Relaxed surfaces of AlF3 (Pm-3m)

Miller indices refer to the conventional cell with roughly a = 3.6 Å. A slab's termination, or an adsorbate's site, needn't be the most stable one. Unless it was free, the lattice is the bulk crystal's, which may come from another functional.

A (100) slab (8 Al and 24 F atoms), relaxed in r2SCAN:
32
Lattice="5.0852 0 0 0 5.0852 0 0 0 28.303" pbc="T T F"
F 0 0 6.903
Al 0 0 8.562
F 1.308 1.308 8.694
F 3.777 1.308 8.694
F 1.308 3.777 8.694
F 3.777 3.777 8.694
Al 2.543 2.543 8.917
F 0 0 10.465
F 2.543 2.543 10.637
Al 0 0 12.277
F 1.27 1.27 12.352
F 3.815 1.27 12.352
Al 2.543 2.543 12.424
F 1.27 3.815 12.352
F 3.815 3.815 12.352
F 0 0 14.111
F 2.543 2.543 14.192
Al 0 0 15.879
F 1.273 1.273 15.951
F 3.812 1.273 15.951
Al 2.543 2.543 16.026
F 1.273 3.812 15.951
F 3.812 3.812 15.951
F 0 0 17.666
F 2.543 2.543 17.838
Al 0 0 19.386
F 1.234 1.234 19.609
F 3.851 1.234 19.609
F 1.234 3.851 19.609
F 3.851 3.851 19.609
Al 2.543 2.543 19.741
F 2.543 2.543 21.4

A (100) slab (4 Al and 12 F atoms), relaxed in r2SCAN with the first 8 atoms held:
16
Lattice="3.5958 0 0 0 3.5958 0 0 0 26.5052" pbc="T T F"
Al 0 0 10.556
F 1.798 0 10.556
F 0 1.798 10.556
F 0 0 12.354
Al 0 0 14.152
F 1.798 0 14.152
F 0 1.798 14.152
F 0 0 15.949
F 1.798 0 6.715
F 0 1.798 6.715
Al 0 0 6.958
F 0 0 8.689
F 1.798 0 17.707
F 0 1.798 17.707
Al 0 0 17.838
F 0 0 19.559

A (210) slab (14 Al and 42 F atoms), relaxed in r2SCAN with the first 18 atoms held:
56
Lattice="7.1915 0 0 0 8.0404 0 0 0 25.1765" pbc="T T F"
F 0 0 10.98
F 3.596 0 10.98
F 0 2.412 11.784
F 3.596 2.412 11.784
Al 0 6.432 11.784
F 1.798 6.432 11.784
Al 3.596 6.432 11.784
F 5.394 6.432 11.784
F 0 4.824 12.588
F 3.596 4.824 12.588
Al 0 3.216 13.392
F 1.798 3.216 13.392
Al 3.596 3.216 13.392
F 5.394 3.216 13.392
F 0 7.236 13.392
F 3.596 7.236 13.392
F 0 1.608 14.196
F 3.596 1.608 14.196
F 5.45 0.216 6.23
F 3.554 4.161 6.946
F 6.671 6.354 7.833
Al 5.384 7.753 7.777
F 4.169 6.47 7.972
F 1.675 5.069 8.397
Al 3.611 4.782 8.482
F 6.685 0.651 8.644
F 4.117 0.76 8.613
F 5.447 4.423 8.691
Al 7.149 4.862 8.689
F 0.227 3.151 9.197
F 3.359 3.196 9.359
F 1.788 1.411 10.016
Al 3.617 1.618 10.142
Al 7.175 1.597 10.143
F 3.568 5.572 10.167
F 7.172 5.591 10.242
F 5.408 1.863 10.32
F 3.576 4.058 14.934
F 1.812 7.785 14.857
Al 3.579 0.011 15.034
F 7.164 4.076 15.01
Al 0.022 8.031 15.035
F 5.384 0.198 15.161
F 6.955 6.452 15.817
F 3.823 6.497 15.98
F 3.089 0.957 16.533
Al 3.553 4.787 16.488
F 1.851 5.225 16.486
F 0.521 0.848 16.564
Al 0.015 4.866 16.694
F 5.271 4.58 16.78
F 0.573 3.179 17.204
F 3.075 3.294 17.343
Al 1.789 1.896 17.399
F 7.15 5.488 18.231
F 1.854 1.392 18.947

A (110) slab (6 Al and 18 F atoms), relaxed in r2SCAN:
24
Lattice="3.5958 0 0 0 5.0852 0 0 0 29.1755" pbc="T T F"
F 0 3.168 6.96
Al 0 2.599 8.492
F 1.798 2.506 8.635
F 0 1.024 9.326
F 0 3.704 9.868
Al 0 0.1 10.87
F 1.798 0.113 10.893
F 0 1.609 11.86
F 0 4.141 12.339
Al 0 2.645 13.345
F 1.798 2.64 13.345
F 0 1.153 14.361
F 0 3.695 14.814
Al 0 0.102 15.831
F 1.798 0.097 15.831
F 0 1.598 16.837
F 0 4.152 17.315
Al 0 2.643 18.305
F 1.798 2.656 18.283
F 0 1.162 19.307
F 0 3.567 19.849
F 1.798 5.048 20.54
Al 0 0.056 20.684
F 0 0.625 22.216

A (211) slab (7 Al and 21 F atoms), relaxed in r2SCAN:
28
Lattice="5.0852 0 0 0 6.228 0 0 0 24.1957" pbc="T T F"
F 2.325 4.57 6.358
F 4.982 0.948 7.806
Al 2.485 4.085 7.89
F 3.917 3.261 8.304
F 1.303 3.017 8.486
Al 4.989 1.975 9.129
F 2.435 5.312 9.088
F 3.566 1.184 9.896
F 1.066 1 10.068
Al 2.436 0.034 10.649
F 4.974 3.126 10.604
F 3.754 5.213 11.308
F 1.231 5.144 11.366
F 2.487 1.038 12.098
Al 4.999 4.152 12.098
F 1.231 3.16 12.829
F 3.754 3.091 12.888
Al 2.436 2.042 13.546
F 4.974 5.178 13.592
F 1.066 1.076 14.128
F 3.566 0.892 14.3
Al 4.989 0.101 15.067
F 2.435 2.993 15.108
F 1.303 5.287 15.71
F 3.917 5.043 15.891
Al 2.485 4.219 16.306
F 4.982 1.128 16.39
F 2.325 3.734 17.838
